Relaxed structures: amorphous Ti66Hf19Nb15 oxide

A learned potential made each cell by melting and quenching, and DFT then relaxed it at 0 K.

A cell of the glass, with its volume free (Hf7Nb4O68Ti22), relaxed in r2SCAN+rVV10:
101
Lattice="10.5001 0 0 0 10.5001 0 0 0 10.5001" pbc="T T T"
Ti 8.635 3.839 0.079
O 8.91 1.838 0.237
Ti 7.353 6.929 0.207
Ti 2.196 9.317 0.184
Ti 5.265 2.061 0.596
O 9.78 5.113 0.58
O 1.326 0.658 0.835
O 4.051 6.465 1.141
Ti 9.69 9.257 1.242
O 5.022 3.871 1.345
O 8.113 8.301 1.297
O 2.455 2.953 1.421
Ti 3.016 4.603 1.545
O 3.212 9.064 1.641
O 4.198 1.133 1.801
O 6.906 6.059 1.781
O 0.817 8.655 1.783
O 6.622 1.379 2.046
O 8.165 3.713 1.959
O 9.336 0.182 2.305
Ti 8.36 1.835 2.403
O 1.45 5.269 2.402
Ti 1.435 1.934 2.541
O 10.318 2.716 2.55
Ti 4.273 7.679 2.49
O 5.756 9.034 2.539
Hf 9.94 4.849 2.583
Ti 5.616 4.886 2.771
Ti 5.232 0.297 3
O 9.169 6.631 3.055
Hf 7.302 7.667 3.195
O 3.795 4.881 3.29
Ti 1.895 9.17 3.337
O 1.115 0.347 3.542
O 5.456 6.706 3.55
O 2.811 7.457 3.653
O 3.636 10.06 3.914
O 6.252 3.739 4.041
O 1.951 2.74 4.121
O 8.548 8.915 4.106
O 8.229 1.445 4.183
Hf 2.112 5.619 4.396
O 0.071 5.216 4.539
O 0.5 8.709 4.485
Hf 9.724 10.482 4.51
O 5.602 1.057 4.732
O 7.614 6.758 5.048
Hf 9.803 7.109 4.999
Ti 6.6 2.574 5.338
O 5.532 8.727 5.421
O 8.302 3.339 5.75
O 2.798 4.31 5.747
Ti 4.29 10.033 5.717
O 0.089 1.522 5.796
Ti 1.825 2.578 5.921
O 1.359 6.81 5.905
O 4.76 6.099 6.135
Ti 6.28 7.211 6.227
O 3.069 1.284 6.298
O 2.923 9.124 6.378
O 9.018 9.931 6.399
O 5.541 3.448 6.728
Nb 9.396 2.512 7.003
Ti 4.11 4.715 7.008
O 9.251 7.238 6.972
O 0.49 3.581 7.072
O 7.295 5.505 7.339
O 4.941 0.144 7.518
Hf 2.124 7.738 7.533
O 7.335 2.042 7.624
O 6.824 8.221 7.617
O 2.764 3.162 7.881
O 2.814 5.802 7.995
O 0.527 8.85 7.955
Nb 9.171 9.017 7.98
Nb 3.383 1.162 8.321
Ti 6.679 4.031 8.274
Ti 8.898 5.939 8.321
O 4.219 7.8 8.306
O 9.484 1.12 8.404
O 8.832 3.872 8.509
O 0.279 5.751 8.503
O 1.563 0.868 8.654
Nb 1.472 4.363 8.828
O 5.064 5.009 8.786
Hf 5.633 9.306 8.936
O 7.704 9.898 9.031
Ti 7.646 1.256 9.308
O 8.741 7.427 9.405
O 4.169 2.223 9.642
Ti 4.005 6.471 9.591
O 3.564 10.061 9.584
O 7.526 5.28 9.824
O 2.272 7.739 9.817
Ti 0.274 1.21 9.939
O 0.554 3.091 9.859
O 6.801 2.945 9.977
O 6.04 0.54 10.129
O 10.093 9.78 10.075
O 2.65 5.009 10.229
O 5.775 7.616 10.194

A cell of the glass, with its volume free (Hf6Nb6O69Ti21), relaxed in r2SCAN+rVV10:
102
Lattice="10.8069 0 0 0 10.8069 0 0 0 10.8069" pbc="T T T"
O 3.078 0.111 0.046
O 5.702 8.103 0.307
Ti 1.215 1.093 0.438
O 7.319 5.526 0.431
O 10.411 0.02 0.737
Nb 8.833 4.515 0.699
O 2.764 4.477 0.841
O 5.465 10.546 0.908
O 0.117 2.425 0.956
Ti 7.05 9.662 1.219
Ti 4.165 1.125 1.47
O 8.275 2.964 1.504
Ti 1.129 5.47 1.479
O 7.951 0.308 1.551
Ti 9.397 1.462 1.66
O 5.001 5.58 1.698
O 3.62 8.658 1.735
O 10.156 5.16 1.838
O 1.324 7.216 1.753
O 7.597 7.706 1.754
O 2.265 1.151 2.124
O 4.579 2.762 2.148
Ti 3.875 4.373 2.348
Hf 5.25 7.401 2.336
O 4.383 0.323 3.105
O 2.009 4.816 3.096
Nb 2.201 8.275 3.12
O 6.33 9.214 3.094
O 0.973 9.883 3.084
O 9.755 1.26 3.416
O 9.099 9.305 3.363
O 3.619 7.021 3.635
Ti 8.068 7.839 3.637
O 6.346 6.571 3.942
Ti 2.427 0.36 3.985
O 6.975 1.417 4.036
O 9.211 6.551 3.993
Ti 5.893 10.783 4.037
Ti 10.336 10.374 4.162
O 4.368 4.656 4.279
O 3.003 9.538 4.413
O 7.635 4.03 4.537
O 1.233 7.314 4.504
Hf 2.525 5.513 4.906
O 3.516 1.509 5.021
Ti 8.42 2.089 4.954
O 10.021 3.3 5.137
Nb 6.126 5.029 5.069
O 0.988 0.516 5.288
O 8.882 0.196 5.532
Hf 9.3 5.225 5.467
O 7.666 8.257 5.594
O 10.389 9.011 5.602
O 5.502 10.25 5.658
O 0.587 5.343 5.785
O 2.396 3.648 6.001
O 7.516 5.816 6.296
O 5.359 3.524 6.356
O 2.76 6.919 6.383
Nb 0.812 7.647 6.448
Ti 3.843 2.366 6.479
Ti 8.774 9.509 6.499
O 7.823 2.219 6.609
Ti 0.576 3.468 6.57
O 5.25 5.945 6.739
O 9.904 6.963 7.077
Ti 6.618 7.382 7.107
O 1.562 9.293 7.177
O 10.531 1.927 7.4
O 9.564 4.387 7.392
Nb 0.855 0.259 7.48
O 4.87 8.275 7.471
Ti 5.506 10.065 7.48
O 4.947 1.14 7.561
O 2.436 1.237 7.574
O 7.182 9.438 7.682
Ti 5.34 4.453 8.025
O 9.802 9.972 8.02
O 1.084 4.185 8.229
Ti 3.346 7.206 8.179
Hf 8.604 2.8 8.328
O 1.319 6.929 8.27
O 3.917 3.24 8.433
O 6.835 3.805 8.691
Hf 10.495 5.725 8.755
O 7.009 6.955 8.775
O 3.916 5.639 8.972
O 4.741 10.241 9.214
Nb 3.904 1.259 9.307
O 0.692 0.249 9.406
O 8.709 1.2 9.606
Hf 2.479 4.25 9.68
O 3.161 8.211 9.673
O 9.47 4.01 9.82
Ti 9.528 10.465 9.848
O 2.255 2.273 10.094
O 9.359 6.693 10.149
O 0.936 5.424 10.406
O 4.969 1.955 10.542
Ti 7.697 7.236 10.521
O 8.201 9.205 10.471
Ti 4.196 9.193 10.78
